Relaxed structures from a DFT study of Ni on Si's site at the 30° Shockley partial in Si (Fd-3m)

They can include metastable forms and reference structures, such as a clean host or a free molecule. Learned potentials proposed many of the starting structures, and made any amorphous part.

The defect in the perfect supercell (NiSi575, net moment 2 μB), relaxed in r2SCAN:
576
Lattice="20.0042 -18.8602 0 20.0042 18.8602 0 0 0 15.3993" pbc="T T T"
Si 20.006 -16.501 0
Si 22.228 -15.716 0
Si 15.56 -13.358 0
Si 22.228 -13.359 0
Si 17.783 -12.572 0
Si 24.451 -12.574 0
Si 11.113 -10.217 0
Si 17.783 -10.214 0
Si 24.451 -10.216 0.001
Si 13.336 -9.43 0
Si 20.006 -9.428 0
Si 26.676 -9.433 0
Si 13.337 -7.072 0
Si 20.01 -7.071 -0.001
Si 8.889 -6.288 0
Si 15.56 -6.286 0
Si 8.89 -3.931 0
Si 15.561 -3.928 0
Si 22.233 -3.929 -0.001
Si 35.565 -3.921 0.001
Si 4.444 -3.146 0
Si 11.114 -3.144 0
Si 17.784 -3.141 0
Si 4.445 -0.788 0
Si 11.114 -0.787 0
Si 17.782 -0.783 0
Si 24.455 -0.788 -0.001
Si 37.788 -0.782 0.001
Si 0.002 0.002 0.001
Si 6.668 -0.003 0
Si 13.336 0.001 0
Si 20.006 0.002 0
Si 33.345 0 0
Si 6.667 2.354 0
Si 13.335 2.359 0
Si 20.003 2.36 0
Si 26.675 2.353 -0.001
Si 33.342 2.358 0.001
Si 8.89 3.14 0.001
Si 22.227 3.144 0
Si 35.565 3.145 0
Si 15.556 3.151 -0.001
Si 8.888 5.496 0.001
Si 22.224 5.502 0
Si 28.896 5.497 -0.001
Si 11.111 6.282 0.002
Si 17.775 6.293 -0.001
Si 24.448 6.286 0
Si 31.118 6.286 0
Si 11.107 8.638 0.001
Si 24.446 8.643 0
Si 19.995 9.433 -0.001
Si 26.67 9.428 0
Si 26.669 11.786 0
Si 22.217 12.573 -0.001
Si 22.224 14.93 0
Si 17.784 15.721 0.002
Si 18.894 -15.715 1.925
Si 18.894 -13.357 1.925
Si 25.56 -13.361 1.926
Si 14.448 -12.573 1.925
Si 21.117 -12.572 1.925
Si 14.448 -10.215 1.925
Si 21.117 -10.214 1.925
Si 27.783 -10.219 1.926
Si 10.001 -9.431 1.925
Si 16.671 -9.429 1.925
Si 23.341 -9.429 1.925
Si 10.001 -7.073 1.925
Si 16.673 -7.071 1.925
Si 23.351 -7.072 1.919
Si 30.008 -7.075 1.931
Si 12.224 -6.287 1.925
Si 18.896 -6.285 1.924
Si 25.58 -6.289 1.916
Si 32.225 -6.284 1.947
Si 5.555 -3.931 1.925
Si 12.226 -3.929 1.925
Si 18.896 -3.927 1.925
Si 25.574 -3.933 1.92
Si 32.232 -3.929 1.93
Si 27.8 -3.154 1.913
Si 7.779 -3.145 1.925
Si 14.449 -3.143 1.925
Si 21.12 -3.142 1.924
Si 34.453 -3.14 1.927
Si 1.112 -0.786 1.925
Si 7.779 -0.788 1.925
Si 14.448 -0.785 1.925
Si 21.118 -0.785 1.924
Si 27.792 -0.795 1.92
Si 34.455 -0.784 1.927
Si 3.334 -0.001 1.925
Si 10.002 -0.002 1.925
Si 16.671 0.004 1.925
Si 23.342 -0.001 1.924
Si 30.016 -0.014 1.916
Si 36.677 0.003 1.926
Si 30.011 2.348 1.92
Si 3.334 2.356 1.925
Si 10.002 2.356 1.925
Si 16.668 2.362 1.924
Si 23.339 2.357 1.925
Si 36.676 2.36 1.926
Si 5.556 3.141 1.925
Si 12.224 3.142 1.926
Si 18.891 3.147 1.925
Si 25.562 3.141 1.924
Si 32.23 3.143 1.925
Si 12.222 5.5 1.926
Si 18.888 5.505 1.924
Si 25.56 5.499 1.925
Si 32.229 5.501 1.925
Si 7.778 6.284 1.926
Si 14.438 6.301 1.918
Si 21.112 6.288 1.925
Si 27.783 6.284 1.924
Si 21.109 8.646 1.924
Si 27.782 8.642 1.925
Si 14.43 8.666 1.914
Si 10 9.427 1.927
Si 16.656 9.439 1.92
Si 23.333 9.429 1.925
Si 16.642 11.795 1.913
Si 23.332 11.787 1.924
Si 18.874 12.576 1.918
Si 25.556 12.571 1.925
Si 18.892 14.933 1.926
Si 21.115 15.716 1.925
Si 20.005 -16.502 3.85
Si 22.227 -15.717 3.85
Si 15.56 -13.357 3.85
Si 22.227 -13.359 3.85
Si 17.782 -12.572 3.85
Si 24.449 -12.574 3.85
Si 11.113 -10.216 3.85
Si 17.783 -10.214 3.85
Si 24.45 -10.217 3.85
Si 13.336 -9.43 3.85
Si 20.006 -9.428 3.85
Si 26.672 -9.432 3.85
Si 13.337 -7.072 3.85
Si 20.011 -7.071 3.848
Si 26.673 -7.074 3.85
Si 15.561 -6.286 3.85
Si 22.235 -6.286 3.846
Si 8.89 -3.931 3.85
Si 15.561 -3.928 3.85
Si 22.234 -3.929 3.848
Si 28.899 -3.931 3.848
Si 4.444 -3.145 3.85
Si 11.114 -3.145 3.85
Si 17.784 -3.14 3.85
Si 24.458 -3.146 3.846
Si 4.445 -0.788 3.85
Si 11.114 -0.787 3.85
Si 24.455 -0.788 3.848
Si 31.121 -0.785 3.85
Si 6.668 -0.002 3.85
Si 13.337 0 3.85
Si 20.006 0.002 3.85
Si 26.679 -0.005 3.846
Si 33.343 0.002 3.85
Si 6.668 2.355 3.85
Si 13.336 2.358 3.85
Si 20.003 2.36 3.85
Si 26.675 2.353 3.848
Si 22.227 3.144 3.85
Si 28.898 3.137 3.846
Si 35.564 3.146 3.85
Si 15.556 3.15 3.847
Si 15.553 5.51 3.846
Si 28.896 5.496 3.848
Si 17.776 6.292 3.848
Si 31.117 6.286 3.85
Si 17.771 8.651 3.847
Si 19.996 9.432 3.848
Si 19.992 11.789 3.845
Si 22.218 12.573 3.847
Si 22.225 14.93 3.85
Si 8.888 -6.289 3.85
Si 28.893 -6.289 3.851
Si 35.563 -3.925 3.851
Si 31.12 -3.14 3.851
Si 17.783 -0.782 3.85
Si 37.787 -0.784 3.85
Si 0.001 0.001 3.85
Si 33.342 2.359 3.85
Si 8.89 3.141 3.85
Si 8.889 5.498 3.85
Si 22.224 5.502 3.85
Si 11.111 6.285 3.851
Si 24.448 6.285 3.85
Si 11.11 8.642 3.851
Si 24.445 8.643 3.85
Si 13.331 9.432 3.851
Si 26.669 9.427 3.85
Si 13.337 11.787 3.863
Si 26.668 11.785 3.85
Si 15.554 12.577 3.851
Si 17.782 15.719 3.851
Si 18.894 -15.715 5.775
Si 18.893 -13.358 5.775
Si 25.56 -13.361 5.775
Si 14.448 -12.572 5.775
Si 21.116 -12.573 5.775
Si 14.448 -10.214 5.775
Si 21.116 -10.215 5.775
Si 27.782 -10.218 5.774
Si 10.001 -9.431 5.775
Si 16.672 -9.428 5.775
Si 23.339 -9.43 5.774
Si 10.001 -7.074 5.775
Si 16.675 -7.071 5.775
Si 23.34 -7.073 5.774
Si 30.005 -7.074 5.774
Si 12.225 -6.287 5.775
Si 18.899 -6.285 5.775
Si 25.561 -6.287 5.774
Si 32.224 -6.283 5.776
Si 5.555 -3.932 5.775
Si 12.226 -3.93 5.775
Si 18.898 -3.927 5.775
Si 25.565 -3.93 5.774
Si 32.23 -3.927 5.774
Si 7.779 -3.146 5.775
Si 14.449 -3.143 5.775
Si 21.122 -3.143 5.774
Si 27.787 -3.145 5.774
Si 34.452 -3.141 5.775
Si 1.112 -0.786 5.775
Si 7.78 -0.788 5.775
Si 14.449 -0.785 5.775
Si 21.119 -0.785 5.775
Si 27.787 -0.788 5.774
Si 34.453 -0.783 5.775
Si 3.334 -0.001 5.775
Si 10.002 -0.002 5.775
Si 16.67 0.006 5.775
Si 23.343 -0.002 5.774
Si 30.008 0.001 5.774
Si 36.676 0.002 5.775
Si 3.334 2.357 5.775
Si 10.002 2.355 5.775
Si 16.667 2.366 5.775
Si 23.34 2.356 5.775
Si 30.008 2.357 5.774
Si 36.675 2.359 5.775
Si 5.556 3.142 5.775
Si 12.224 3.142 5.775
Si 18.891 3.148 5.775
Si 25.564 3.139 5.775
Si 32.23 3.145 5.775
Si 12.222 5.499 5.775
Si 18.887 5.506 5.775
Si 25.56 5.498 5.775
Si 32.23 5.502 5.775
Si 7.778 6.285 5.775
Si 14.444 6.288 5.775
Si 21.111 6.289 5.775
Si 27.784 6.281 5.775
Si 14.443 8.644 5.776
Si 21.107 8.647 5.775
Si 27.782 8.64 5.775
Si 10 9.429 5.775
Si 16.664 9.434 5.776
Si 23.332 9.429 5.775
Si 16.668 11.791 5.776
Si 23.328 11.787 5.775
Si 18.889 12.576 5.775
Si 25.554 12.571 5.775
Si 18.892 14.933 5.775
Si 21.115 15.717 5.775
Si 20.005 -16.502 7.7
Si 22.227 -15.717 7.7
Si 15.56 -13.357 7.7
Si 22.227 -13.359 7.699
Si 17.782 -12.571 7.7
Si 24.449 -12.574 7.699
Si 11.113 -10.216 7.7
Si 17.783 -10.214 7.7
Si 24.45 -10.217 7.699
Si 13.336 -9.43 7.7
Si 20.006 -9.428 7.7
Si 26.672 -9.432 7.699
Si 13.338 -7.072 7.7
Si 20.01 -7.071 7.701
Si 26.673 -7.074 7.699
Si 8.888 -6.288 7.7
Si 15.561 -6.286 7.7
Si 22.235 -6.286 7.703
Si 28.892 -6.288 7.696
Si 8.89 -3.931 7.7
Si 15.562 -3.928 7.7
Si 22.233 -3.929 7.701
Si 28.899 -3.931 7.7
Si 35.563 -3.925 7.699
Si 4.444 -3.145 7.7
Si 11.114 -3.145 7.7
Si 17.784 -3.141 7.699
Si 24.458 -3.146 7.703
Si 31.119 -3.14 7.697
Si 4.446 -0.788 7.7
Si 11.114 -0.787 7.7
Si 17.783 -0.782 7.7
Si 24.455 -0.788 7.701
Si 31.12 -0.784 7.699
Si 37.787 -0.784 7.699
Si 0.001 0.001 7.699
Si 6.668 -0.002 7.699
Si 13.337 0 7.7
Si 20.006 0.002 7.7
Si 26.679 -0.005 7.703
Si 33.343 0.003 7.699
Si 6.668 2.355 7.699
Si 13.336 2.358 7.7
Si 20.003 2.36 7.7
Si 26.675 2.353 7.701
Si 33.342 2.359 7.699
Si 8.89 3.141 7.699
Si 22.227 3.143 7.7
Si 28.898 3.138 7.702
Si 35.564 3.146 7.7
Si 15.556 3.151 7.703
Si 8.889 5.498 7.699
Si 15.552 5.511 7.706
Si 22.224 5.501 7.7
Si 28.896 5.497 7.701
Si 11.111 6.285 7.699
Si 17.776 6.293 7.702
Si 24.448 6.285 7.7
Si 31.117 6.286 7.7
Si 11.11 8.642 7.699
Si 24.445 8.643 7.7
Si 17.771 8.651 7.705
Si 13.33 9.433 7.7
Si 19.995 9.433 7.702
Si 26.669 9.427 7.7
Si 13.336 11.788 7.69
Si 19.991 11.789 7.706
Si 26.668 11.785 7.699
Si 15.553 12.578 7.7
Si 22.217 12.573 7.703
Si 22.226 14.93 7.7
Si 17.781 15.719 7.699
Si 18.894 -15.715 9.624
Si 18.894 -13.357 9.624
Si 25.56 -13.362 9.624
Si 14.448 -12.572 9.624
Si 21.117 -12.572 9.624
Si 14.448 -10.215 9.625
Si 21.117 -10.214 9.624
Si 27.783 -10.219 9.623
Si 10.001 -9.431 9.625
Si 16.671 -9.429 9.625
Si 23.341 -9.43 9.625
Si 10.001 -7.073 9.624
Si 16.673 -7.071 9.625
Si 23.35 -7.072 9.629
Si 30.006 -7.075 9.617
Si 12.225 -6.287 9.624
Si 18.896 -6.285 9.625
Si 25.579 -6.289 9.632
Si 32.222 -6.282 9.605
Si 5.555 -3.931 9.625
Si 12.226 -3.93 9.624
Si 18.896 -3.927 9.625
Si 25.573 -3.932 9.628
Si 32.231 -3.928 9.618
Si 27.8 -3.154 9.635
Si 7.779 -3.145 9.624
Si 14.449 -3.143 9.625
Si 21.12 -3.142 9.625
Si 34.453 -3.14 9.623
Si 1.112 -0.786 9.624
Si 7.779 -0.788 9.624
Si 14.448 -0.785 9.625
Si 21.118 -0.785 9.625
Si 27.792 -0.795 9.628
Si 34.455 -0.783 9.623
Si 3.334 -0.001 9.624
Si 10.002 -0.002 9.624
Si 16.671 0.003 9.625
Si 23.342 -0.001 9.625
Si 30.015 -0.013 9.632
Si 36.677 0.003 9.624
Si 30.011 2.349 9.629
Si 3.334 2.356 9.624
Si 10.002 2.356 9.624
Si 16.668 2.362 9.626
Si 23.339 2.357 9.625
Si 36.676 2.36 9.624
Si 5.556 3.141 9.624
Si 12.224 3.142 9.624
Si 18.891 3.147 9.625
Si 25.563 3.141 9.625
Si 32.23 3.143 9.624
Si 12.222 5.5 9.624
Si 18.888 5.505 9.626
Si 25.56 5.499 9.625
Si 32.229 5.501 9.625
Si 7.778 6.284 9.624
Si 14.438 6.303 9.633
Si 21.112 6.288 9.625
Si 27.783 6.284 9.625
Si 21.109 8.646 9.627
Si 27.782 8.642 9.625
Si 14.429 8.668 9.639
Si 10 9.428 9.623
Si 16.655 9.44 9.631
Si 23.333 9.429 9.625
Si 16.639 11.796 9.64
Si 23.332 11.787 9.626
Si 18.872 12.576 9.633
Si 25.556 12.571 9.625
Si 18.892 14.933 9.624
Si 21.115 15.716 9.624
Si 20.006 -16.501 11.549
Si 22.228 -15.716 11.549
Si 15.56 -13.358 11.549
Si 22.228 -13.359 11.549
Si 17.783 -12.572 11.549
Si 24.451 -12.574 11.549
Si 11.113 -10.217 11.55
Si 17.783 -10.214 11.549
Si 24.451 -10.216 11.549
Si 13.336 -9.43 11.55
Si 20.006 -9.428 11.55
Si 26.676 -9.433 11.549
Si 13.337 -7.072 11.549
Si 8.889 -6.288 11.549
Si 15.56 -6.286 11.55
Si 8.891 -3.931 11.549
Si 15.561 -3.928 11.549
Si 35.565 -3.92 11.549
Si 4.444 -3.146 11.55
Si 11.114 -3.144 11.549
Si 17.784 -3.141 11.55
Si 4.445 -0.788 11.549
Si 11.114 -0.787 11.549
Si 17.783 -0.783 11.55
Si 37.788 -0.782 11.549
Si 0.002 0.002 11.549
Si 6.668 -0.003 11.549
Si 13.337 0.001 11.55
Si 20.006 0.002 11.55
Si 33.345 0 11.549
Si 6.667 2.354 11.549
Si 13.335 2.359 11.55
Si 20.003 2.36 11.55
Si 33.342 2.359 11.549
Si 8.889 3.14 11.549
Si 22.227 3.144 11.55
Si 35.565 3.145 11.549
Si 8.888 5.496 11.549
Si 11.11 6.282 11.547
Si 24.448 6.286 11.55
Si 31.118 6.286 11.55
Si 11.106 8.637 11.548
Si 24.446 8.643 11.55
Si 26.67 9.428 11.55
Si 26.669 11.786 11.55
Si 22.224 14.93 11.55
Si 17.784 15.721 11.548
Si 20.01 -7.071 11.55
Si 26.702 -7.077 11.559
Si 22.235 -6.286 11.551
Si 28.946 -6.305 11.572
Si 22.233 -3.929 11.55
Si 28.923 -3.947 11.558
Si 31.153 -3.181 11.572
Si 24.458 -3.146 11.551
Si 24.455 -0.788 11.55
Si 31.132 -0.808 11.558
Si 26.679 -0.005 11.551
Si 26.675 2.353 11.55
Si 28.898 3.138 11.551
Si 15.556 3.151 11.551
Si 15.551 5.511 11.553
Si 22.224 5.502 11.55
Si 28.896 5.497 11.55
Si 17.775 6.293 11.551
Si 17.77 8.651 11.554
Si 19.995 9.433 11.551
Si 13.304 9.48 11.566
Si 19.991 11.79 11.553
Si 13.23 11.858 11.593
Si 15.497 12.586 11.567
Si 22.217 12.573 11.551
Si 18.897 -15.712 13.474
Si 18.895 -13.355 13.474
Si 25.557 -13.366 13.474
Si 14.448 -12.573 13.474
Si 21.118 -12.571 13.474
Si 14.448 -10.215 13.474
Si 21.119 -10.214 13.474
Si 27.772 -10.231 13.474
Si 10.001 -9.431 13.474
Si 16.671 -9.429 13.474
Si 23.343 -9.429 13.474
Si 10.001 -7.073 13.474
Si 16.673 -7.071 13.474
Si 23.35 -7.072 13.474
Si 30.13 -7.115 13.47
Si 12.224 -6.287 13.474
Si 18.896 -6.285 13.474
Si 25.578 -6.29 13.474
Ni 32.227 -6.281 13.48
Si 32.307 -4.025 13.471
Si 5.555 -3.931 13.474
Si 12.226 -3.929 13.474
Si 18.896 -3.927 13.474
Si 25.575 -3.932 13.474
Si 27.801 -3.154 13.474
Si 7.779 -3.145 13.474
Si 14.448 -3.143 13.474
Si 21.12 -3.143 13.474
Si 34.471 -3.122 13.474
Si 1.11 -0.787 13.474
Si 7.779 -0.788 13.474
Si 14.448 -0.785 13.474
Si 21.118 -0.785 13.474
Si 27.792 -0.796 13.474
Si 34.462 -0.768 13.474
Si 3.333 -0.002 13.474
Si 10.002 -0.001 13.474
Si 16.67 0.004 13.474
Si 23.342 -0.001 13.474
Si 30.016 -0.013 13.474
Si 36.684 0.009 13.474
Si 30.011 2.349 13.474
Si 3.333 2.355 13.474
Si 10.002 2.356 13.474
Si 16.668 2.363 13.475
Si 23.339 2.357 13.474
Si 36.679 2.365 13.474
Si 5.555 3.138 13.474
Si 12.224 3.144 13.474
Si 18.891 3.147 13.475
Si 25.562 3.141 13.474
Si 32.231 3.142 13.474
Si 12.221 5.503 13.475
Si 18.888 5.505 13.475
Si 25.56 5.499 13.474
Si 32.23 5.5 13.474
Si 7.775 6.275 13.474
Si 14.438 6.305 13.475
Si 21.112 6.288 13.475
Si 27.783 6.284 13.474
Si 21.109 8.646 13.475
Si 27.782 8.642 13.474
Si 14.424 8.67 13.475
Si 9.991 9.404 13.474
Si 16.652 9.442 13.475
Si 23.333 9.43 13.475
Si 16.637 11.8 13.475
Si 23.332 11.787 13.475
Si 18.87 12.575 13.475
Si 25.556 12.572 13.475
Si 18.888 14.932 13.475
Si 21.113 15.716 13.474
Si 26.704 -7.077 15.388
Si 22.235 -6.286 15.398
Si 28.95 -6.305 15.373
Si 28.924 -3.948 15.389
Si 31.154 -3.184 15.374
Si 24.458 -3.146 15.397
Si 31.133 -0.81 15.389
Si 26.679 -0.005 15.397
Si 28.898 3.138 15.398
Si 15.551 5.511 15.396
Si 17.77 8.651 15.396
Si 13.306 9.478 15.387
Si 19.991 11.79 15.397
Si 13.237 11.855 15.361
Si 15.501 12.585 15.386
